Relaxed point defects in Zn3N2 (Ia-3)

Each is one defect in a periodic cell, named by the atoms that it adds and removes. Nearby atoms may have rearranged, and its site needn't be the most stable one. Unless it was free, the lattice is the bulk crystal's, which may come from another functional.

One interstitial Fe atom (FeN32Zn48, net moment 3.2 μB), relaxed in r2SCAN with the lattice free:
81
Lattice="-9.7698 -0.0512 -0.0365 -0.0514 -9.8222 -0.073 0.0366 0.0732 9.7446" pbc="T T T"
N -4.903 -9.802 -0.067
N -2.444 -7.545 -0.062
N -0.054 -9.782 -0.022
N -7.328 -7.239 -0.043
N -4.867 -4.924 -0.001
N -2.448 -2.656 0.006
N -0.052 -4.868 0.063
N -7.275 -2.12 0.074
Zn -6.371 -8.65 0.912
Zn -3.396 -6.101 0.919
Zn -8.829 -6.466 1
Zn -8.22 -3.657 1.009
Zn -1.424 -1.218 0.981
Zn -1.015 -8.358 1.168
Zn -3.881 -3.467 1.227
Zn -5.771 -1.403 1.253
Zn -3.71 -8.811 1.409
Zn -6.079 -5.933 1.396
Zn -8.52 -0.991 1.446
Zn -1.174 -3.917 1.499
N -4.916 -7.381 2.223
N -9.715 -2.521 2.219
N -7.147 -9.819 2.42
N -7.434 -4.873 2.417
N -2.615 -4.922 2.44
N -2.231 -0.021 2.433
N -9.753 -7.369 2.52
N -4.832 -2.438 2.67
Zn -8.656 -8.896 3.295
Zn -6.033 -3.905 3.417
Zn -1.198 -5.937 3.459
Zn -3.651 -0.964 3.47
Zn -5.916 -8.412 3.611
Zn -3.922 -6.36 3.611
Zn -8.282 -6.215 3.604
Zn -8.745 -3.548 3.659
Zn -0.949 -1.524 3.681
Zn -1.525 -8.691 3.836
Zn -3.385 -3.685 3.887
Zn -6.307 -1.228 3.931
N -2.51 -7.25 4.736
N 0.001 -0.046 4.82
N -7.441 -7.516 4.888
N -9.722 -4.996 4.887
N -4.83 -4.876 4.854
N -7.315 -2.671 4.885
N -2.411 -2.272 4.919
N -4.894 -0.007 4.913
Zn -6.159 -6.176 5.612
Zn -3.529 -8.6 5.802
Zn -1.437 -3.775 5.817
Zn -8.258 -1.188 5.824
Zn -8.936 -8.622 5.964
Zn -1.381 -6.547 6.139
Zn -5.854 -3.468 6.11
Zn -3.919 -1.461 6.117
Zn -6.131 -8.805 6.284
Zn -8.662 -6.158 6.311
Zn -8.563 -3.659 6.301
Zn -1.243 -0.984 6.315
Zn -3.784 -5.748 6.41
N -4.916 -7.306 7.064
N -7.108 -4.949 7.131
N -7.574 -9.775 7.235
N -9.751 -2.33 7.163
N -2.225 -4.908 7.304
N -2.657 0.02 7.31
N -0.094 -7.429 7.37
N -4.911 -2.457 7.55
Zn -1.273 -8.895 8.281
Zn -3.623 -3.873 8.329
Zn -6.064 -0.902 8.336
Zn -3.918 -8.254 8.517
Zn -5.965 -6.288 8.471
Fe -8.357 -4.969 8.529
Zn -0.972 -3.337 8.544
Zn -8.382 -8.425 8.643
Zn -8.735 -1.328 8.564
Zn -1.254 -6.096 8.738
Zn -3.416 -1.134 8.815
Zn -6.216 -3.557 8.95
